Relaxed structures: Im-3m V(110) on Pca21 ZrO2(110)

6 cells of V(110) on 1 of ZrO2(110), with [1-1-1] along [001]; the film is strained by +0.2% and −1.4% in the plane and +1.0% along its normal. The learned potential PET-MAD placed the film on the substrate, for up to three pairs of terminations. DFT then relaxed up to 6 Å on each side of the interface, with the rest of the substrate held and the rest of the film rigid, and the same atoms of each slab alone.

The interface (O40V36Zr20), relaxed in r2SCAN+rVV10:
96
Lattice="5.0854 0 0 0 7.3101 0 0 0 43.2" pbc="T T F"
O 2.822 5.507 6.672
Zr 2.353 3.627 7.439
O 3.853 1.583 7.542
O 1.371 1.667 7.56
Zr 2.623 7.285 7.604
O 0.573 4.38 7.703
O 3.165 4.057 9.143
O 1.244 6.842 9.06
Zr 0.017 1.344 9.178
O 3.82 6.774 9.236
Zr 0.008 5.056 9.498
O 0.665 3.089 10.021
O 3.212 1.618 10.387
Zr 2.52 6.98 10.975
Zr 2.534 3.383 11.104
O 1.275 5.254 11.212
O 0.701 0.701 11.281
O 3.812 5.104 11.327
O 1.272 3.077 12.743
O 3.252 0.184 12.776
O 3.814 2.944 12.871
Zr 0.008 4.796 12.998
Zr 0.008 1.261 13.123
O 0.709 6.601 13.635
O 3.252 5.098 14.087
Zr 2.551 3.129 14.599
Zr 2.551 6.904 14.724
O 1.272 1.446 14.85
O 0.709 4.205 14.945
O 3.814 1.312 14.978
O 3.252 3.693 16.428
O 1.272 6.585 16.395
O 3.814 6.452 16.523
Zr 0.008 0.994 16.65
Zr 0.008 4.769 16.775
O 0.709 2.799 17.287
O 3.252 1.297 17.739
Zr 2.551 6.637 18.251
Zr 2.551 3.102 18.376
O 1.272 4.954 18.503
O 0.709 0.403 18.598
O 3.814 4.821 18.63
O 1.291 2.778 20.02
O 3.254 7.172 20.088
O 3.82 2.679 20.164
Zr 0.017 4.488 20.279
Zr 5.067 0.967 20.407
O 0.7 6.291 20.959
O 3.361 4.83 21.549
Zr 2.545 2.862 21.926
O 1.26 1.163 22.114
Zr 2.494 6.65 22.095
O 0.723 3.804 22.184
O 3.752 1.09 22.266
O 1.155 6.269 23.729
Zr 5.069 0.659 23.838
Zr 4.844 4.625 23.779
O 3.044 3.479 23.852
O 3.67 6.339 23.863
O 0.519 2.389 24.944
V 2.746 3.765 25.736
V 3.609 6.345 25.926
V 1.051 6.242 25.985
V 1.838 1.432 26.24
V 0.173 3.855 26.31
V 4.36 1.428 26.353
V 1.918 5.076 28.114
V 2.716 0.148 28.197
V 0.193 0.165 28.216
V 3.583 2.635 28.246
V 4.448 5.09 28.206
V 1.077 2.635 28.306
V 2.764 3.83 30.306
V 0.215 3.854 30.33
V 3.608 6.249 30.268
V 1.067 6.294 30.288
V 1.914 1.4 30.356
V 4.458 1.386 30.363
V 0.223 0.181 32.424
V 2.766 0.181 32.424
V 1.071 2.617 32.424
V 3.614 2.617 32.424
V 1.919 5.054 32.424
V 4.461 5.054 32.424
V 1.92 1.397 34.574
V 4.462 1.397 34.574
V 0.225 3.833 34.574
V 2.767 3.833 34.574
V 1.072 6.27 34.574
V 3.615 6.27 34.574
V 0.225 0.178 36.561
V 2.768 0.178 36.561
V 1.072 2.614 36.561
V 3.615 2.614 36.561
V 1.92 5.051 36.561
V 4.463 5.051 36.561

The strained slab of Im-3m V(110) alone (V36), relaxed in r2SCAN+rVV10:
36
Lattice="5.0854 0 0 0 7.3101 0 0 0 24" pbc="T T F"
V 1.949 1.418 6.827
V 4.492 1.419 6.827
V 0.254 3.855 6.827
V 2.797 3.855 6.826
V 1.102 6.291 6.827
V 3.644 6.291 6.827
V 0.254 0.199 8.833
V 2.796 0.2 8.833
V 1.101 2.636 8.833
V 3.644 2.636 8.833
V 1.949 5.073 8.833
V 4.491 5.073 8.833
V 1.949 1.418 10.938
V 4.492 1.417 10.937
V 0.254 3.854 10.937
V 2.796 3.854 10.937
V 1.102 6.291 10.937
V 3.644 6.291 10.937
V 0.255 0.198 13.052
V 2.797 0.198 13.052
V 1.102 2.635 13.052
V 3.645 2.635 13.052
V 1.95 5.072 13.052
V 4.493 5.072 13.052
V 1.951 1.415 15.201
V 4.494 1.415 15.201
V 0.256 3.851 15.201
V 2.799 3.851 15.201
V 1.103 6.288 15.201
V 3.646 6.288 15.201
V 0.256 0.195 17.189
V 2.799 0.195 17.189
V 1.104 2.632 17.189
V 3.646 2.632 17.189
V 1.951 5.069 17.189
V 4.494 5.069 17.189

The interface (O40V36Zr20), relaxed in r2SCAN+rVV10:
96
Lattice="5.0854 0 0 0 7.3101 0 0 0 43.2" pbc="T T F"
O 3.441 0.464 7.104
O 1.215 3.359 7.071
O 3.852 3.262 7.278
Zr 0.037 4.946 7.52
Zr 5.019 1.582 7.552
O 0.856 6.869 7.613
O 3.312 5.369 8.433
Zr 2.553 3.383 8.856
Zr 2.57 7.21 8.869
O 1.28 1.692 9.181
O 3.845 1.618 9.301
O 0.772 4.556 9.293
O 3.262 3.972 10.722
O 1.264 6.861 10.674
O 3.811 6.755 10.837
Zr 0.03 1.262 10.988
Zr 5.068 5.088 11.132
O 0.712 3.098 11.588
O 3.252 1.59 12.039
Zr 2.551 6.93 12.552
Zr 2.551 3.395 12.676
O 1.272 5.247 12.803
O 0.709 0.697 12.898
O 3.814 5.114 12.931
O 1.272 3.077 14.348
O 3.252 0.184 14.381
O 3.814 2.944 14.476
Zr 0.008 4.796 14.602
Zr 0.008 1.261 14.727
O 0.709 6.601 15.239
O 3.252 5.098 15.691
Zr 2.551 3.129 16.204
Zr 2.551 6.904 16.328
O 1.272 1.446 16.455
O 3.814 1.312 16.583
O 0.709 4.205 16.55
O 3.252 3.693 18.033
O 1.272 6.585 18
O 3.814 6.452 18.128
Zr 0.008 0.994 18.254
Zr 0.008 4.769 18.379
O 0.709 2.799 18.891
O 3.279 1.297 19.341
Zr 2.548 6.627 19.843
Zr 2.533 3.089 19.98
O 1.273 4.954 20.072
O 0.777 0.452 20.194
O 3.804 4.808 20.279
O 1.246 2.825 21.662
O 3.275 7.228 21.672
O 3.801 2.607 21.781
Zr 5.046 4.447 21.939
Zr 5.057 0.955 21.976
O 0.659 6.26 22.427
O 3.41 4.774 23.214
Zr 2.481 2.847 23.518
Zr 2.379 6.606 23.519
O 0.927 1.186 23.794
O 0.789 3.971 24.105
O 3.449 0.91 24.412
V 4.111 4.735 25.362
V 5.039 0.034 25.537
V 0.745 2.367 25.62
V 1.582 4.775 25.8
V 3.332 2.293 25.921
V 2.522 7.111 25.997
V 1.597 1.17 27.845
V 4.197 1.184 27.844
V 2.442 3.619 27.839
V 5.006 3.632 27.782
V 0.724 6.032 27.782
V 3.31 5.992 27.837
V 0.751 2.393 29.943
V 3.299 2.427 29.936
V 1.601 4.828 29.916
V 4.157 4.856 29.905
V 5.008 7.283 29.937
V 2.461 7.289 29.965
V 1.614 1.194 32.032
V 4.157 1.194 32.032
V 2.462 3.63 32.032
V 5.004 3.63 32.032
V 0.767 6.067 32.032
V 3.309 6.067 32.032
V 0.768 2.41 34.181
V 3.31 2.41 34.181
V 1.615 4.846 34.181
V 4.158 4.846 34.181
V 2.463 7.283 34.181
V 5.005 7.283 34.181
V 1.616 1.19 36.169
V 4.158 1.19 36.169
V 2.463 3.627 36.169
V 5.006 3.627 36.169
V 0.768 6.064 36.169
V 3.311 6.064 36.169
